Relaxed crystal structures

LiNiTe2O8 (P-1), relaxed in r2SCAN+U:
{"group": "P-1", "cell": {"a": 5.552, "b": 4.646, "c": 5.48, "alpha": 91.5, "beta": 113.86, "gamma": 85.37}, "sites": [["Li", "1a", 0, 0, 0], ["Ni", "1g", 0, 0.5, 0.5], ["Te", "1f", 0.5, 0, 0.5], ["Te", "1e", 0.5, 0.5, 0], ["O", "2i", 0.1698, 0.2112, 0.3593], ["O", "2i", 0.8276, 0.6617, 0.1558], ["O", "2i", 0.3547, 0.7303, 0.6698], ["O", "2i", 0.6541, 0.2102, 0.8304]]}

LiMg6NiO8 (I4/mmm), relaxed in r2SCAN+U:
{"group": "I4/mmm", "cell": {"a": 5.873, "c": 8.415}, "sites": [["Ni", "2a", 0, 0, 0], ["Li", "2b", 0, 0, 0.5], ["Mg", "4c", 0, 0.5, 0], ["Mg", "8f", 0.25, 0.25, 0.25], ["O", "4d", 0, 0.5, 0.25], ["O", "4e", 0, 0, 0.2555], ["O", "8h", 0.2336, 0.2336, 0]]}
